Relaxed point defects in Cd3Te2S (Imm2)

Each is one defect in a periodic cell, named by the atoms that it adds and removes. Nearby atoms may have rearranged, and its site needn't be the most stable one. Unless it was free, the lattice is the bulk crystal's, which may come from another functional.

One Cd vacancy (Cd35S12Te24), relaxed in r2SCAN+rVV10:
71
Lattice="0 0 -12.5136 -13.3606 0 0 -13.3606 13.3858 -12.5136" pbc="T T T"
Te -13.361 11.989 -23.336
Cd -24.574 11.441 -21.555
Cd -15.508 11.441 -21.555
Cd -20.041 11.333 -21.509
Te -15.532 8.952 -20.164
Te -11.189 8.952 -20.164
Te -20.041 8.898 -20.071
Cd -17.764 8.77 -18.44
Cd -13.361 8.754 -18.378
Cd -8.957 8.77 -18.44
S -17.788 6.693 -16.956
S -8.933 6.693 -16.956
S -13.361 6.693 -16.884
Te -22.29 11.159 -16.947
Te -17.792 11.159 -16.947
Te -13.361 11.168 -16.916
Cd -15.612 6.693 -15.574
Cd -11.11 6.693 -15.574
Cd -6.68 6.693 -15.635
Cd -20.041 11.321 -15.285
Cd -24.499 11.48 -15.223
Cd -15.583 11.48 -15.223
Te -15.666 4.439 -13.841
Te -11.055 4.439 -13.841
Te -6.68 4.505 -13.84
Te -20.041 8.881 -13.84
Te -15.666 8.946 -13.841
Te -11.055 8.946 -13.841
Cd -13.361 4.926 -12.461
Cd -13.361 8.46 -12.461
Cd -17.863 4.605 -12.071
Cd -8.858 4.605 -12.071
Cd -17.863 8.781 -12.071
Cd -8.858 8.781 -12.071
Te -13.361 1.397 -10.823
Te -8.919 2.167 -10.676
Te -4.441 2.167 -10.676
S -13.361 6.693 -10.662
Te -22.28 11.219 -10.676
Te -17.802 11.219 -10.676
S -17.832 6.693 -10.637
S -8.889 6.693 -10.637
Cd -15.626 6.693 -9.321
Cd -11.095 6.693 -9.321
Cd -6.68 6.693 -9.291
Cd -11.213 1.944 -9.041
Cd -2.147 1.944 -9.041
Cd -6.68 2.053 -8.995
Te -15.532 4.434 -7.651
Te -11.189 4.434 -7.651
Te -6.68 4.488 -7.557
S -6.68 0 -7.503
S -11.113 0 -7.421
S -2.248 0 -7.421
Cd -8.869 0 -6.148
Cd -4.492 0 -6.148
Cd 0 0 -6.14
Cd -17.764 4.616 -5.926
Cd -13.361 4.632 -5.864
Cd -8.957 4.616 -5.926
Te -13.361 2.218 -4.402
Te -8.929 2.227 -4.433
Te -4.431 2.227 -4.433
Cd -6.68 2.065 -2.771
Cd -11.138 1.906 -2.709
Cd -2.223 1.906 -2.709
S -6.68 0 -1.302
S -11.125 0 -1.144
S -2.236 0 -1.144
Cd -8.897 0 -0.018
Cd -4.464 0 -0.018
